Relaxed surfaces of IInZnO6 (P321)

Miller indices refer to the conventional cell with roughly a = 8.7 Å, c = 4.7 Å. A slab's termination, or an adsorbate's site, needn't be the most stable one. Unless it was free, the lattice is the bulk crystal's, which may come from another functional.

A (10-10) slab (6 I, 6 In, 36 O and 6 Zn atoms), relaxed in r2SCAN+rVV10:
54
Lattice="4.7753 0 0 0 8.6985 0 0 0 30.0113" pbc="T T F"
O 1.716 7.433 7.574
O 4.049 8.534 7.622
O 1.85 1.596 7.9
I 2.555 0.055 8.614
In 0.178 6.851 8.762
Zn 2.534 2.914 9.227
O 3.698 4.394 9.592
O 3.228 7.275 9.709
O 3.348 1.239 9.873
O 1.113 8.482 9.965
O 1.039 5.618 10.304
O 1.029 2.922 10.493
I 4.736 4.315 11.148
In 0.083 1.073 11.303
Zn 2.313 6.806 11.339
O 3.746 2.932 11.937
O 3.715 5.605 12.061
O 3.523 8.418 12.291
O 1.066 4.458 12.69
O 1.429 1.305 12.938
O 1.367 7.333 13.028
Zn 2.376 3.094 13.377
I 2.47 8.68 13.795
In 4.764 5.918 13.97
O 3.517 1.423 14.359
O 3.38 4.385 14.676
O 3.492 7.439 14.762
O 1.283 3.09 15.249
O 1.395 0.036 15.335
O 1.258 5.772 15.652
In 0.011 1.568 16.041
I 2.306 4.331 16.217
Zn 2.399 7.443 16.634
O 3.409 2.984 16.983
O 3.347 5.654 17.073
O 3.709 0.109 17.322
O 1.252 4.069 17.721
O 1.06 1.256 17.951
O 1.029 7.281 18.074
Zn 2.463 2.456 18.672
In 4.693 5.423 18.708
I 0.039 8.664 18.863
O 3.746 7.271 19.519
O 3.737 1.269 19.707
O 3.663 4.132 20.046
O 1.427 5.588 20.139
O 1.547 2.926 20.302
O 1.077 0.045 20.419
Zn 2.241 7.263 20.784
In 4.597 2.501 21.249
I 2.22 4.404 21.397
O 2.925 5.945 22.111
O 3.059 3.084 22.438
O 0.726 4.184 22.389

A (11-21) slab (12 I, 12 In, 72 O and 12 Zn atoms), relaxed in r2SCAN+rVV10 with the first 41 atoms held:
108
Lattice="9.9231 0 0 -1.5145 9.8068 0 0 0 26.8865" pbc="T T F"
I 3.427 0.139 11.328
O 6.299 8.672 11.298
I -0.345 3.455 11.386
O 5.016 4.791 11.49
O 1.608 8.1 11.511
O 9.024 1.685 11.695
In 7 0.866 11.777
In -0.213 7.051 11.777
O 3.625 9.55 11.997
In 3.188 3.718 12.125
O 7.609 6.49 12.181
O 1.226 2.931 12.273
Zn 6.85 4.635 12.289
Zn 3.535 7.477 12.289
Zn 0.739 0.862 12.709
O -1.3 8.732 12.718
O 6.276 2.597 12.762
O 2.653 5.683 12.915
O 8.82 4.063 12.994
I 6.894 8.041 12.965
O 2.774 0.502 13.055
O 5.252 7.185 13.286
O 6.267 9.693 13.601
O 0.288 6.587 13.852
O 3.947 3.103 14.004
O 2.669 7.836 14.246
O 6.183 4.623 14.275
O 0.189 1.545 14.514
I 5.725 2.819 14.544
I 1.953 6.136 14.601
O 5.421 0.974 14.726
O 7.314 7.471 14.705
O 1.399 4.365 14.911
In 9.298 3.546 14.993
In 2.086 9.731 14.993
O 7.438 2.423 15.212
In 5.486 6.398 15.34
O -0.016 9.17 15.397
Zn 7.348 0.351 15.505
O 3.524 5.612 15.488
Zn -0.775 7.315 15.505
O 8.048 7.375 7.147
O 5.373 1.254 7.446
O 7.889 2.649 7.694
O 2.142 3.325 7.67
O 0.151 9.029 7.871
I 7.129 0.882 7.956
O 3.948 6.011 8.111
O 2.471 2.135 8.195
O -0.58 5.374 8.239
I -0.411 7.299 8.154
O 1.411 6.81 8.376
O 5.109 8.747 8.358
In 7.463 4.363 8.675
In 3.232 7.976 8.689
O 8.874 0.13 8.904
O 5.299 3.818 8.931
In 0.806 0.935 8.977
Zn 4.503 1.966 9.031
Zn 1.257 4.678 8.973
O 6.352 6.073 9.427
Zn 6.674 8.084 9.42
O 2.394 9.713 9.529
O 6.563 1.341 9.715
O 0.302 2.966 9.692
I 4.585 5.361 9.714
O -1.089 7.566 9.834
O 2.928 4.519 10.087
O 4.017 7.012 10.449
O 7.897 3.901 10.681
O 1.636 0.395 10.821
O 3.863 1.944 11.008
O 0.355 5.157 10.975
O 2.525 1.639 15.919
Zn 2.997 3.589 15.984
O 8.638 5.23 16.066
I 0.799 0.92 16.179
O 1.179 6.756 16.174
O 5.004 8.354 16.218
O 5.021 3.175 16.264
O 9.078 0.062 16.458
O 0.179 2.572 16.821
O 2.611 9.212 17.015
O 6.294 5.626 17.124
O 6.498 0.738 17.514
O 8.476 7.31 17.478
O 1.238 0.345 17.902
O 2.518 4.428 17.95
I 8.072 5.469 17.865
I 4.244 8.812 17.911
In 5.856 2.635 18.14
O 7.776 3.573 18.136
In 1.519 6.476 18.214
O 3.667 6.989 18.198
O -0.155 5.133 18.525
In 7.754 9.041 18.497
Zn 1.521 9.719 18.729
O 3.672 1.937 18.79
Zn 9.501 2.577 18.76
O 5.794 8.201 18.778
Zn 5.346 6.047 18.86
O 4.889 4.141 19.232
O 0.83 8.035 19.287
O 3.448 9.434 19.425
O 8.84 0.953 19.468
I 2.932 3.481 19.509
O 7.3 5.933 19.455
O 1.24 2.798 19.754

A (10-10) slab (9 I, 9 In, 54 O and 9 Zn atoms), relaxed in r2SCAN+rVV10 with the first 35 atoms held:
81
Lattice="4.7753 0 0 0 8.6985 0 0 0 37.5444" pbc="T T F"
In 0 5.956 14.022
O 3.49 1.446 14.314
O 3.397 4.404 14.703
O 3.49 7.487 14.721
O 1.378 0.055 15.308
O 1.286 3.138 15.291
O 1.286 5.795 15.698
In 0 1.606 15.99
I 2.345 4.349 16.261
Zn 2.388 7.438 16.589
O 3.397 2.973 16.993
O 3.397 5.671 17.087
O 3.721 0.1 17.22
O 1.286 4.114 17.795
O 1.054 1.294 17.91
O 1.054 7.305 18.083
I 0 0 18.772
Zn 2.388 2.521 18.772
In 0 5.486 18.772
O 3.721 7.305 19.462
O 3.721 1.294 19.635
O 3.49 4.114 19.749
O 1.054 0.1 20.324
O 1.378 5.671 20.457
O 1.378 2.973 20.551
Zn 2.388 7.438 20.955
I 2.43 4.349 21.283
In 0 1.606 21.555
O 3.49 5.795 21.847
O 3.397 0.055 22.236
O 3.49 3.138 22.254
O 1.378 4.404 22.841
O 1.286 7.487 22.824
O 1.286 1.446 23.231
In 0 5.956 23.523
O 1.69 7.483 7.566
O 4.024 8.581 7.615
O 1.826 1.648 7.9
I 2.53 0.104 8.607
In 0.158 6.897 8.76
Zn 2.511 2.965 9.232
O 3.67 4.446 9.616
O 3.203 7.316 9.696
O 3.329 1.289 9.862
O 1.092 8.531 9.955
O 1.014 5.662 10.314
O 1.007 2.972 10.501
I 4.715 4.362 11.168
In 0.059 1.121 11.29
Zn 2.307 6.824 11.332
O 3.725 2.975 11.948
O 3.707 5.649 12.092
O 3.478 8.461 12.249
O 1.052 4.496 12.712
O 1.386 1.344 12.939
O 1.339 7.359 13.016
Zn 2.361 3.136 13.393
I 2.441 0.012 13.761
I 2.334 0.012 23.784
Zn 2.414 3.136 24.152
O 3.436 7.359 24.528
O 3.389 1.344 24.606
O 3.723 4.496 24.833
O 1.297 8.461 25.296
O 1.068 5.649 25.452
O 1.05 2.975 25.597
Zn 2.468 6.824 26.212
In 4.717 1.121 26.254
I 0.06 4.362 26.376
O 3.769 2.972 27.044
O 3.762 5.662 27.231
O 3.684 8.531 27.589
O 1.447 1.289 27.682
O 1.572 7.316 27.848
O 1.106 4.446 27.928
Zn 2.264 2.965 28.312
In 4.618 6.897 28.784
I 2.245 0.104 28.938
O 2.95 1.648 29.645
O 0.751 8.581 29.929
O 3.086 7.483 29.979
